Relaxed point defects in VAl2Li2O5 (P2/c)

Each is one defect in a periodic cell, named by the atoms that it adds and removes. Nearby atoms may have rearranged, and its site needn't be the most stable one. Unless it was free, the lattice is the bulk crystal's, which may come from another functional.

One V vacancy (Al32Li32O80V15, net moment 1 μB), relaxed in r2SCAN+U:
159
Lattice="-3.6316 0 9.164 10.2894 0 0.0161 6.6578 14.3121 9.1801" pbc="T T T"
V 7.263 0.764 1.158
O 5.47 0.883 2.247
O 0.331 0.889 2.277
O 8.299 2.286 2.278
O 3.157 2.372 2.307
Li 1.386 2.282 3.239
V 3.745 0.726 3.417
Li 6.352 2.351 3.433
Al 3.804 3.676 3.442
Li 6.371 5.079 3.434
Li 11.518 5.058 3.447
V 8.985 0.727 3.466
Al 8.947 3.661 3.45
O 2.067 0.883 4.635
O 7.249 0.894 4.637
O 4.445 2.308 4.647
O 2.253 3.682 4.6
O 7.385 3.675 4.593
O 4.441 5.079 4.581
O 9.579 5.071 4.581
O 7.377 6.462 4.61
O 12.519 6.462 4.629
O 9.574 2.319 4.666
V 0.303 0.801 5.732
V 5.448 0.763 5.74
Al 2.881 2.297 5.73
Al 8.014 2.297 5.749
Li 5.448 3.736 5.74
Li 10.592 3.72 5.748
Al 2.875 5.07 5.739
Al 8.02 5.07 5.74
Li 5.447 6.464 5.74
Li 10.592 6.456 5.748
Al 8.024 7.852 5.737
Al 13.16 7.852 5.759
O -1.462 0.883 6.829
O 3.646 0.894 6.842
O 1.322 2.319 6.813
O 6.45 2.308 6.832
O 3.51 3.675 6.886
O 8.642 3.682 6.879
O 1.316 5.071 6.898
O 6.454 5.079 6.898
O 3.518 6.462 6.869
O 8.666 6.462 6.866
O 6.465 7.859 6.898
O 11.602 7.854 6.921
O 8.674 9.241 6.864
O 13.803 9.244 6.892
O 6.491 10.646 6.875
O 11.611 10.641 6.915
V 1.91 0.727 8.013
Li 4.542 2.351 8.046
Al 1.948 3.661 8.029
Al 7.091 3.676 8.037
Li 4.523 5.079 8.045
Li 9.666 5.058 8.048
Al 1.959 6.456 8.031
Al 7.107 6.462 8.031
Li 4.533 7.842 8.036
Li 9.679 7.835 8.042
Al 7.117 9.243 8.027
Li 4.54 10.585 8.033
Li 9.673 10.593 8.048
Al 7.128 12.029 8.015
V 7.149 0.726 8.063
Al 12.247 9.242 8.052
Al 12.245 12.028 8.066
Li -0.781 2.281 8.224
O 7.935 13.363 9.036
O 5.558 11.999 9.124
O 10.664 12.007 9.143
O 13.018 13.442 9.135
O 0.275 0.888 9.186
O 5.424 0.883 9.232
O 2.596 2.286 9.202
O 7.738 2.372 9.172
O 0.411 3.671 9.177
O 5.538 3.682 9.193
O 2.609 5.067 9.155
O 7.747 5.089 9.159
O 5.548 6.468 9.195
O 10.701 6.461 9.21
O 2.612 7.857 9.159
O 7.76 7.856 9.155
O 5.556 9.245 9.186
O 10.698 9.245 9.214
O 7.752 10.629 9.164
O 12.878 10.649 9.2
Al 0.978 2.256 10.324
Al 6.285 2.256 10.319
Li 8.777 3.628 10.329
Li 3.631 3.719 10.322
Al 1.061 5.063 10.324
Al 6.202 5.063 10.319
Li 8.776 6.444 10.33
Li 3.632 6.466 10.322
Al 6.206 7.852 10.318
Al 11.347 7.853 10.341
Li 3.631 9.229 10.321
Li 8.777 9.235 10.33
Al 6.216 10.65 10.307
Li 8.775 12.048 10.33
Li 13.92 11.988 10.339
V 6.294 13.605 10.306
Al 11.337 10.65 10.352
V 11.26 13.605 10.353
O 1.725 3.682 11.45
O 1.716 6.468 11.448
O 6.852 6.461 11.449
O 6.855 9.245 11.446
O 6.853 3.671 11.466
O -0.484 5.089 11.484
O 4.655 5.067 11.488
O 4.651 7.857 11.484
O 9.794 7.856 11.504
O 11.997 9.244 11.473
O 4.675 10.649 11.459
O 9.801 10.629 11.495
O 6.889 12.007 11.516
O 11.996 11.999 11.535
O 14.824 13.442 11.54
O 9.619 13.363 11.623
Al 0.156 6.462 12.612
Al 5.304 6.456 12.612
Li 2.731 7.842 12.607
Li 7.872 7.835 12.617
Al 5.306 9.242 12.607
Al 10.436 9.243 12.633
Li 2.723 10.584 12.61
Li 7.879 10.593 12.613
Al 5.308 12.028 12.593
Al 10.425 12.03 12.644
V 7.857 13.632 12.561
V 13.017 13.555 12.624
O 0.798 7.859 13.745
O 5.951 7.854 13.738
O 5.942 10.641 13.744
O 3.75 11.994 13.694
O 8.84 12.001 13.74
O 6.132 13.419 13.682
O 11.24 13.424 13.727
O 3.75 9.244 13.767
O 8.879 9.241 13.796
O 11.062 10.646 13.784
Li 1.816 9.228 14.904
Li 6.961 9.218 14.912
Al 4.404 10.645 14.896
Al 9.517 10.645 14.927
Li 6.96 11.959 14.912
Li 12.106 11.983 14.919
V 4.4 13.578 14.9
V 9.522 13.578 14.923
O 5.081 12.001 16.083
O 10.172 11.994 16.129
O 7.79 13.419 16.141
O 12.971 13.425 16.112
V 11.194 13.555 17.215
V 6.065 13.631 17.262
